Relaxed crystal structures

CuIn3P2Te2 (P-4m2), relaxed in HSE06+D3:
{"group": "P-4m2", "cell": {"a": 4.22, "c": 12.022}, "sites": [["Cu", "1a", 0, 0, 0], ["In", "1d", 0, 0, 0.5], ["In", "2f", 0.5, 0.5, 0.2645], ["P", "2g", 0, 0.5, 0.3821], ["Te", "2g", 0, 0.5, 0.8825]]}

InGa2N3 (Cmc21), relaxed in HSE06+D3:
{"group": "Cmc2_1", "cell": {"a": 9.837, "b": 5.673, "c": 5.284}, "sites": [["In", "4a", 0, 0.175, 0], ["Ga", "8b", 0.1705, 0.3364, 0.4968], ["N", "4a", 0, 0.1914, 0.5938], ["N", "8b", 0.1798, 0.3464, 0.1297]]}

MgIn2GeN4 (Pc), relaxed in HSE06+D3:
{"group": "Pn", "cell": {"a": 6.669, "b": 5.823, "c": 5.402, "beta": 89.88}, "sites": [["Ge", "2a", 0, 0.8292, 0], ["In", "2a", 0.4995, 0.8452, -0.0037], ["Mg", "2a", 0.2482, 0.3288, -0.0042], ["In", "2a", 0.7518, 0.3353, -0.0033], ["N", "2a", -0.0054, 0.8197, 0.3419], ["N", "2a", 0.5054, 0.8676, 0.3936], ["N", "2a", 0.2729, 0.3178, 0.3782], ["N", "2a", 0.727, 0.3291, 0.3935]]}

Cu2In2Se3S (C2), relaxed in HSE06+D3:
{"group": "C2", "cell": {"a": 12.722, "b": 5.667, "c": 5.668, "beta": 116.25}, "sites": [["Cu", "4c", 0.1181, 0, 0.8513], ["In", "4c", 0.124, 0.4823, 0.3772], ["Se", "2a", 0, 0.7641, 0], ["Se", "4c", 0.25, 0.2357, 0.2204], ["S", "2b", 0, 0.222, 0.5]]}

CuInSe2 (I-42d), relaxed in HSE06+D3:
{"group": "I-42d", "cell": {"a": 5.735, "c": 11.544}, "sites": [["Cu", "4a", 0, 0, 0], ["In", "4b", 0, 0, 0.5], ["Se", "8d", 0.2244, 0.25, 0.125]]}

CdIn4Sb4Se (Imm2), relaxed in HSE06+D3:
{"group": "Imm2", "cell": {"a": 4.521, "b": 22.509, "c": 6.347}, "sites": [["Cd", "2a", 0, 0, 0], ["In", "4d", 0, 0.2012, -0.0441], ["In", "4d", 0, 0.4025, -0.0237], ["Sb", "4d", 0, 0.0961, 0.7278], ["Sb", "4d", 0, 0.3037, 0.7112], ["Se", "2b", 0, 0.5, 0.7361]]}
